Relaxed structures: amorphous Zr64La16Al12Si8 oxynitride with 45% N

A learned potential made each cell by melting and quenching, and DFT then relaxed it at 0 K.

A cell of the glass, with its volume free (Al5La7N28O34Si3Zr26), relaxed in r2SCAN+rVV10:
103
Lattice="11.1823 0 0 0 11.1823 0 0 0 11.1823" pbc="T T T"
N 4.517 9.296 0.015
N 1.335 0.318 0.123
N 7.713 5.12 0.317
N 1.84 8.075 0.452
Zr 8.418 10.999 0.494
O 7.783 1.819 0.697
Zr 0.248 9.542 0.781
Zr 3.242 10.862 0.839
O 0.024 5.487 0.886
O 2.028 3.045 0.976
Zr 0.376 1.742 1.344
Zr 8.706 3.525 1.282
La 9.04 7.058 1.525
O 4.553 3.747 1.559
Zr 5.78 5.366 1.57
O 4.264 6.92 1.628
O 10.181 0.132 1.76
La 5.943 8.915 1.938
N 4.233 0.975 1.991
N 7.614 10.524 2.326
O 10.336 8.775 2.442
N 2.034 10.011 2.404
Zr 2.762 8.061 2.514
O 10.27 3.105 2.554
Al 0.577 5.561 2.604
Zr 3.144 2.782 2.737
N 6.826 6.757 2.81
O 7.458 3.828 2.925
La 6.41 1.418 3.008
N 1.351 1.664 3.201
N 10.101 5.99 3.395
O 1.327 7.03 3.389
N 1.757 4.418 3.54
Zr 9.231 10.362 3.637
N 4.241 8.527 3.937
O 4.396 5.265 4.239
Zr 1.548 11.057 4.216
Zr 0.217 3.213 4.271
Zr 8.473 5.177 4.419
Zr 5.568 6.846 4.546
O 4.345 2.314 4.56
Zr 10.803 7.705 4.627
N 8.383 0.73 4.663
O 0.052 9.863 4.671
O 8.933 8.73 4.918
O 5.349 11.129 4.945
N 9.59 3.84 5.425
Zr 2.57 5.505 5.364
Al 4.792 9.444 5.403
Si 4.296 1.053 5.625
O 0.166 1.563 5.588
O 6.4 8.648 5.59
N 7.04 5.951 5.76
N 2.83 0.217 5.869
Zr 9.298 1.895 6.011
O 9.581 6.535 5.977
O 0.937 4.228 6.071
N 1.011 6.9 6.108
O 4.259 6.813 6.409
La 5.653 3.967 6.555
Zr 7.953 7.707 6.595
O 3.39 4.292 6.692
La 6.966 11.101 6.809
O 7.508 2.39 6.923
N 4.857 1.603 7.119
Zr 10.632 5.154 7.095
La 2.037 2.449 7.15
N 4.42 9.427 7.251
Al 2.971 10.503 7.621
O 9.174 0.635 7.672
Si 4.235 7.777 7.734
Zr 1.008 7.736 7.938
O 10.193 8.735 7.855
O 1.377 9.807 7.871
O 7.505 9.241 8.081
O 10.229 3.643 8.417
Zr 10.701 10.724 8.369
O 0.652 1.124 8.519
O 6.818 4.271 8.61
O 8.259 6.795 8.579
N 2.896 7.537 8.719
Si 4.826 1.288 8.849
O 5.49 7.507 8.856
N 0.232 6.034 8.984
N 3.361 0.421 9.095
N 6.291 0.421 9.234
La 8.115 2.45 9.166
N 1.989 3.072 9.536
Zr 9.047 8.483 9.594
Zr 5.937 9.578 9.621
O 4.787 2.693 9.7
Zr 6.781 5.828 9.709
Al 1.849 1.211 9.795
Zr 0.376 4.154 10.049
N 9.914 10.464 10.242
O 2.21 5.532 10.742
N 4.986 5.565 10.744
Zr 3.629 7.289 10.666
Zr 3.543 3.918 10.798
Al 0.721 6.741 10.901
N 10.426 7.895 10.96
N 7.476 9.09 10.971
O 10.261 2.858 11.117

A cell of the glass, with its volume free (Al5La6N27O34Si3Zr26), relaxed in r2SCAN+rVV10:
101
Lattice="11.072 0 0 0 11.072 0 0 0 11.072" pbc="T T T"
O 5.739 2.502 0.015
O 9.665 1.159 0.292
N 6.444 8.135 0.348
Al 5.962 9.913 0.372
Zr 3.423 2.023 0.535
Zr 7.639 1.819 0.713
O 2.711 8.849 0.69
N 1.964 0.575 0.821
O 10.997 4.076 0.905
Zr 5.415 4.652 0.881
Zr 1.862 4.849 1.014
Zr 8.578 8.532 1.08
Zr 9.317 5.144 1.206
N 10.048 7.149 1.293
Zr 0.984 7.916 1.497
Zr 0.04 0.101 1.639
O 7.169 5.758 1.554
N 4.214 6.036 1.758
O 4.425 1.011 1.935
O 2.333 3.097 1.969
O 5.431 9.814 2.093
O 9.305 10.101 2.141
Zr 3.205 10.254 2.087
Zr 5.757 7.644 2.398
N 1.576 6.271 2.609
O 7.588 1.528 2.691
N 1.154 9.726 2.727
O 7.622 8.257 2.855
O 5.93 3.848 2.954
N 8.948 4.399 3.15
N 10.828 1.444 3.175
Al 7.229 5.045 3.191
Si 3.227 6.377 3.177
N 3.838 7.975 3.441
Zr 5.503 0.54 3.698
Zr 9.113 2.407 3.777
Zr 1.537 2.38 3.886
O 6.435 6.313 4.108
Zr 8.656 9.584 4.085
O 3.614 2.243 4.253
N 3.839 10.529 4.287
N 3.431 5.241 4.415
La 10.605 5.895 4.647
Zr 4.814 3.837 4.723
Zr 0.994 10.253 4.776
N 7.008 10.518 4.785
Si 3.702 8.889 4.881
N 0.681 3.761 4.994
N 8.947 7.827 5.224
O 5.715 1.72 5.392
N 10.137 10.286 5.458
N 1.47 0.991 5.607
N 2.145 8.803 5.623
Al 2.192 4.696 5.691
N 8.558 2.116 5.756
O 8.654 5.191 5.901
Zr 7.397 6.732 5.941
O 4.862 8.472 5.984
O 1.343 6.165 6.066
O 6.031 4.528 6.252
La 3.573 1.17 6.433
Zr 7.19 0.579 6.469
O 3.354 3.63 6.602
La 10.608 1.524 6.894
Zr 7.78 3.692 7
Zr 9.464 9.063 7.06
Zr 1.709 7.76 7.377
O 7.945 7.714 7.638
Al 4.739 9.051 7.646
O 5.423 10.741 7.659
N 8.653 10.874 7.856
O 6.454 2.163 7.996
N 0.088 8.905 8.227
O 0.199 6.287 8.397
N 3.074 8.921 8.418
N 9.486 3.4 8.531
La 4.722 4.266 8.496
O 2.954 5.943 8.486
N 7.241 5.04 8.565
O 5.58 7.891 8.629
O 11.061 0.974 9.208
Al 1.448 5.43 9.246
Zr 5.589 0.867 9.402
O 3.716 1.667 9.358
Si 8.515 4.464 9.497
Zr 7.171 7.135 9.504
La 1.897 10.47 9.736
O 1.238 3.779 9.768
Zr 10.595 7.538 9.848
Zr 9.239 10.665 9.796
N 8.758 8.647 10.005
O 9.126 5.913 10.121
Zr 10.598 2.76 10.198
O 5.588 5.737 10.31
La 3.875 7.438 10.307
O 4.575 10.474 10.526
N 7.225 0.074 10.71
N 1.375 6.573 10.8
N 8.456 3.599 10.996
O 3.583 4.086 11.015
O 11.058 9.548 11.048

A cell of the glass, with its volume free (Al5La6N27O32Si3Zr25), relaxed in r2SCAN+rVV10:
98
Lattice="11.0514 0 0 0 11.0514 0 0 0 11.0514" pbc="T T T"
N 8.894 9.343 0.042
N 1.161 9.571 0.15
Zr 9.145 2.73 0.295
N 3.81 7.996 0.279
O 5.583 2.155 0.669
O 7.974 4.357 0.672
N 2.4 2.856 1.021
Zr 1.913 7.488 1.028
N 5.111 5.208 1.082
O 3.332 11.003 1.126
O 0.125 0.981 1.244
O 8.315 1.322 1.32
N 10.599 3.964 1.334
O 2.301 5.572 1.305
Zr 5.531 7.248 1.354
Zr 9.461 5.826 1.464
O 6.506 10.451 1.542
N 7.767 7.193 1.822
Zr 1.512 10.55 1.973
Zr 3.578 4.315 2.253
N 0.06 7.089 2.293
Zr 0.731 2.649 2.394
La 8.649 9.828 2.372
Zr 6.224 1.103 2.579
O 4.37 2.481 3.039
N 2.235 8.709 2.969
N 10.966 9.893 3.369
O 6.709 3.077 3.508
N 5.31 7.601 3.482
Si 0.573 8.304 3.476
O 1.872 0.918 3.551
O 1.516 4.074 3.672
N 9.139 5.392 3.675
N 4.838 10.984 3.85
O 7.71 0.547 3.93
Al 3.554 1.222 3.945
O 10.5 1.891 3.918
Zr 7.483 6.759 3.884
Zr 0.037 5.639 4.113
Zr 4.05 9.111 4.092
N 3.865 4.9 4.269
La 8.674 3.094 4.606
Al 4.733 6.383 4.824
N 8.084 8.388 4.814
Zr 0.013 0.226 4.912
Zr 5.314 3.494 4.914
N 0.26 7.503 4.948
O 3.541 2.187 5.425
N 6.348 5.521 5.357
Zr 2.283 4.062 5.749
O 10.977 4.262 5.706
O 3.8 7.667 5.694
La 7.093 10.472 5.828
Zr 9.728 8.165 6.103
N 9.787 10.22 6.146
O 6.667 2.671 6.257
O 4.598 9.915 6.375
O 2.015 5.828 6.483
O 1.305 11.021 6.55
O 9.486 2.04 6.796
O 4.18 4.05 6.934
Si 4.376 8.442 7.075
Zr 6.96 5.857 7.309
O 1.62 2.933 7.394
La 3.308 1 7.499
O 8.7 6.989 7.537
Al 11.049 10.202 7.528
Zr 10.682 3.499 7.561
N 5.707 7.529 7.59
O 7.218 0.406 7.94
Zr 7.788 2.36 7.872
N 0.109 8.35 7.901
N 8.652 4.384 8.008
Zr 1.599 6.986 8.085
N 3.302 8.431 8.429
Si 4.285 4.327 8.515
O 0.122 5.356 8.481
Al 9.478 5.898 8.771
N 5.797 5.001 8.979
O 3.175 5.439 9.051
N 10.389 10.666 9.138
O 4.157 2.962 9.416
Zr 4.834 7.02 9.46
N 2.339 0.687 9.59
O 10.673 2.652 9.757
O 4.782 10.938 9.83
O 7.588 2.405 9.922
Zr 10.594 8.72 10.067
Zr 0.463 0.746 10.246
O 1.193 7.041 10.203
Zr 3.229 9.727 10.236
La 7.12 10.888 10.312
La 1.318 4.469 10.508
N 9.445 6.625 10.463
N 6.368 7.721 10.504
Zr 6.194 3.951 10.884
Zr 3.699 1.595 11.032
Al 8.061 7.725 11.048

A cell of the glass, with its volume free (Al4La6N26O32Si4Zr24), relaxed in r2SCAN+rVV10:
96
Lattice="10.9283 0 0 0 10.9283 0 0 0 10.9283" pbc="T T T"
O 8.679 7.799 0.101
O 6.022 6.579 0.164
N 3.447 7.05 0.273
Si 2.737 8.604 0.371
Zr 8.678 1.13 0.505
Zr 9.914 4.203 0.644
O 1.134 8.422 0.562
O 3.597 4.342 0.815
Zr 1.838 5.695 0.817
Al 7.668 6.484 0.758
O 4.971 1.272 0.972
O 6.316 9.088 1.022
Zr 1.062 1.836 1.053
O 8.27 2.997 1.176
N 3.667 9.453 1.513
N 1.032 3.839 1.693
Zr 5.016 7.617 1.705
O 10.318 1.011 1.858
O 7.575 0.656 2.339
N 2.572 1.432 2.376
O 9.63 5.167 2.441
N 7.095 6.636 2.526
Al 5.861 1.218 2.558
Zr 3.422 3.314 2.636
N 1.779 6.446 2.822
La 7.958 9.05 2.777
Al 3.374 10.735 2.895
N 5.377 2.931 3.13
La 7.467 4.136 3.117
N 4.538 6.094 3.25
Zr 0.318 4.849 3.61
N 4.944 0.194 3.802
N 10.095 9.296 3.768
Si 6.042 6.631 3.945
Zr 0.786 8.243 3.877
O 5.755 8.289 3.898
Si 3.018 5.913 3.984
La 9.447 1.041 4.135
O 2.368 9.784 4.092
N 2.586 4.22 4.363
N 10.632 3.267 4.726
O 0.045 6.597 4.921
O 7.616 9.993 4.945
O 7.682 2.687 4.956
N 6.657 5.731 5.241
Zr 5.635 9.974 5.363
La 5.286 2.523 5.47
O 2.892 6.628 5.455
Si 2.131 10.142 5.718
O 1.628 0.772 5.778
Zr 1.428 2.858 5.917
O 0.978 8.935 5.952
O 9.76 0.526 6.409
La 9.297 9.199 6.374
O 5.974 0.684 6.583
La 9.041 3.733 6.597
O 5.639 8.332 6.643
N 3.447 10.054 6.779
Zr 0.815 6.904 6.963
N 3.279 2.742 7.07
O 1.392 4.806 7.072
Zr 6.66 6.586 7.134
Zr 3.359 5.305 7.167
O 10.023 5.739 7.416
N 0.142 2.642 7.633
N 2.542 7.09 8.007
Zr 4.069 8.453 8.044
Zr 2.836 0.95 8.065
O 7.605 5.003 8.072
O 8.118 10.444 8.079
N 4.98 6.197 8.154
O 7.99 7.74 8.235
Zr 9.986 1.007 8.382
N 10.658 8.082 8.443
O 0.931 10.899 8.447
Zr 6.703 0.921 8.505
N 8.147 2.364 8.771
Zr 1.114 3.692 9.101
N 4.62 0.943 9.198
O 3.05 4.535 9.222
Zr 9.447 6.429 9.165
O 5.667 9.103 9.305
Al 7.455 3.961 9.502
Zr 0.462 9.403 9.723
Zr 7.835 9.267 9.814
O 2.95 9.442 9.863
N 2.175 2.049 10.045
O 5.744 3.801 9.951
Zr 4.604 5.613 10.079
N 9.731 10.536 10.204
N 0.282 5.374 10.275
N 7.037 0.181 10.47
Zr 4.155 2.506 10.45
O 10.445 2.505 10.455
N 8.36 5.179 10.588
Zr 5.046 10.374 10.822

A cell of the glass, with its volume free (Al5La7N28O34Si3Zr26), relaxed in r2SCAN+rVV10:
103
Lattice="11.1854 0 0 0 11.1854 0 0 0 11.1854" pbc="T T T"
O 4.333 7.271 0.073
Zr 7.523 9.839 0.136
Zr 2.132 8.452 0.31
Zr 9.233 3.441 0.397
N 10.299 1.636 0.91
Zr 8.666 6.79 0.899
N 10.741 7.437 0.935
Zr 3.492 5.484 1.112
N 9.311 10.198 1.3
O 1.987 4.242 1.42
Zr 0.394 5.561 1.4
N 7.026 8.143 1.442
O 5.05 4.256 1.493
Al 5.202 7.905 1.494
O 2.638 1.362 1.567
N 1.285 9.839 1.592
N 6.887 11.041 1.646
N 9.426 5.025 1.85
O 2.249 7.04 1.901
O 4.135 9.255 1.905
O 7.887 2.82 2.005
La 4.704 0.656 2.247
Zr 8.618 0.944 2.267
Zr 10.669 9.22 2.423
O 4.838 6.613 2.736
La 1.109 1.345 3.114
Zr 2.53 9.115 3.246
La 6.43 4.245 3.322
Zr 7.435 9.27 3.305
Al 9.724 4.238 3.5
N 0.146 5.285 3.621
N 9.169 8.029 3.596
O 10.062 2.482 3.87
O 5.795 2.203 4.026
O 0.739 8.184 3.981
Al 10.643 6.924 4.138
N 10.796 10.752 4.068
N 2.919 10.926 4.11
O 8.183 0.203 4.166
Si 4.985 7.094 4.345
N 6.541 7.76 4.453
O 5.887 10.421 4.467
O 1.869 3.332 4.606
N 8.496 4.935 4.681
N 3.696 8.101 4.818
Si 1.021 4.653 4.939
O 5.04 5.674 5.228
Zr 9.87 0.987 5.39
Zr 6.581 1.02 5.474
Zr 8.102 6.854 5.504
Zr 4.205 10.251 5.604
Zr 10.858 9.285 5.652
O 1.725 5.845 5.852
N 10.238 7.229 5.912
O 10.999 4.397 6.093
N 8.288 2.079 6.336
N 4.752 0.851 6.385
O 0.323 1.475 6.542
La 2.898 2.243 6.524
Zr 8.932 3.996 6.567
Zr 2.586 7.764 6.59
O 9.521 10.378 6.701
N 1.339 9.395 6.76
Al 11.178 6.051 6.948
N 7.379 5.195 7.11
Zr 5.321 5.3 7.248
O 7.799 7.824 7.366
O 7.093 11.184 7.491
N 3.883 9.254 7.592
O 3.906 4.013 7.766
O 3.754 6.617 7.883
O 1.12 6.801 8.137
Al 0.265 1.971 8.227
Zr 8.09 9.657 8.228
N 9.988 5.604 8.351
N 2.75 0.924 8.485
O 6.296 2.463 8.501
N 9.824 2.877 8.609
Zr 1.963 10.258 8.588
Zr 8.101 1.636 8.657
N 1.148 3.657 8.653
La 5.02 0.376 8.86
Zr 2.472 5.251 8.898
Zr 7.955 6.326 8.911
O 5.875 6.261 9.028
Si 10.727 4.244 9.141
Zr 4.744 8.171 9.245
O 0.444 0.665 9.424
N 6.324 9.375 9.56
N 8.774 10.953 9.76
Zr 10.924 7.209 9.897
O 0.621 9.112 9.992
N 8.919 7.816 10.082
O 3.274 9.49 10.119
O 3.554 4.51 10.424
O 7.849 2.399 10.541
La 5.873 3.635 10.499
O 1.76 6.487 10.601
La 2.403 2.273 10.748
N 10.778 4.736 10.762
O 7.848 5.299 10.777
O 4.646 1.662 10.878
Zr 10.486 11.096 10.945

A cell of the glass, with its volume free (Al5La6N27O34Si3Zr26), relaxed in r2SCAN+rVV10:
101
Lattice="11.0449 0 0 0 11.0449 0 0 0 11.0449" pbc="T T T"
Zr 10.568 5.217 0.198
N 0.401 8.392 0.264
Al 7.749 9.174 0.268
N 5.333 0.807 0.449
O 3.663 3.125 0.397
O 8.039 10.855 0.529
O 4.527 5.617 0.615
Al 7.079 1.236 0.779
N 1.967 0.859 0.883
Zr 4.601 7.682 0.928
O 9.323 6.446 1.109
N 3.765 9.677 1.221
O 9.708 3.647 1.315
Zr 1.627 9.853 1.265
N 1.48 5.151 1.371
Al 10.315 7.912 1.584
O 8.671 8.745 1.693
O 6.864 4.838 1.794
Zr 3.753 1.041 1.891
La 0.845 2.681 1.991
O 2.572 7.624 2.198
N 7.903 1.508 2.419
Zr 9.036 10.762 2.456
Zr 8.05 3.595 2.743
Si 1.707 6.28 2.682
O 10.858 9.325 2.657
N 5.356 7.665 2.754
O 10.725 0.825 2.955
O 0.184 6.915 3.004
La 7.551 7.17 3.04
La 4.65 4.512 3.154
N 3.11 2.547 3.282
Zr 3.963 9.257 3.37
N 2.158 10.542 3.445
N 4.819 0.106 3.633
O 6.342 3.013 3.879
N 2.479 5.557 4.028
N 7.83 10.174 4.001
Si 0.706 0.167 4.105
O 8.253 5.162 4.057
Zr 6.705 0.962 4.233
Al 11.014 8.379 4.213
O 10.925 4.193 4.333
N 9.423 7.598 4.914
Zr 3.393 1.155 4.957
N 1.171 1.522 5.061
Zr 1.695 3.743 5.153
O 1.394 8.07 5.217
O 4.239 8.426 5.228
N 10.765 10.218 5.216
Zr 9.774 5.57 5.279
O 8.602 1.66 5.491
O 5.006 5.257 5.478
Zr 8.673 9.418 5.677
Zr 3 6.795 5.773
N 5.748 0.725 6.13
O 3.473 2.855 6.101
O 6.75 8.252 6.301
Zr 10.429 1.424 6.403
O 3.075 10.648 6.4
Zr 5.017 9.914 6.477
O 8.153 4.87 6.623
Zr 6.447 6.247 6.606
N 2.1 5.146 6.708
Zr 1.34 9.555 6.748
O 0.327 3.151 6.952
La 7.24 2.232 7.343
O 10.427 5.895 7.287
Zr 4.052 4.311 7.409
N 4.599 6.43 7.614
N 2.5 8.064 7.617
N 8.241 10.127 7.597
O 0.481 0.22 7.765
Al 8.904 5.569 8.116
Zr 0.798 4.637 8.194
N 9.323 1.663 8.282
O 11.033 8.895 8.256
Si 3.947 7.738 8.446
N 4.972 9.164 8.444
N 7.443 6.61 8.488
N 5.64 3.803 8.618
Zr 7.13 8.611 8.627
Zr 9.799 10.499 8.948
O 2.734 3.898 9.002
O 4.076 0.967 9.147
La 1.68 1.343 9.581
N 9.342 4.635 9.605
Zr 1.31 8.086 9.581
O 1.048 5.966 9.806
O 8.739 8.933 9.904
O 3.404 7.33 9.992
O 2.327 9.925 10.001
Zr 5.039 2.422 10.119
Zr 9.407 2.487 10.135
Zr 4.429 10.274 10.307
O 0.503 3.311 10.369
O 10.44 0.674 10.512
La 6.934 5.129 10.453
N 7.296 2.573 10.554
N 6.124 8.579 10.778
Zr 2.817 4.965 10.85
